Relaxed crystal structures

Ba2Sn3Sb6 (Pnma), relaxed in r2SCAN+rVV10:
{"group": "Pnma", "cell": {"a": 13.459, "b": 4.434, "c": 24.806}, "sites": [["Ba", "4c", 0.0492, 0.25, 0.0794], ["Ba", "4c", 0.1305, 0.25, 0.3907], ["Sn", "4c", 0.0423, 0.25, 0.2504], ["Sn", "4c", 0.196, 0.25, 0.733], ["Sn", "4c", 0.3203, 0.25, 0.0973], ["Sb", "4c", 0.0662, 0.25, 0.6439], ["Sb", "4c", 0.1605, 0.25, 0.9214], ["Sb", "4c", 0.3032, 0.25, 0.4966], ["Sb", "4c", 0.348, 0.25, 0.3012], ["Sb", "4c", 0.3851, 0.25, 0.6849], ["Sb", "4c", 0.4301, 0.25, 0.9969]]}
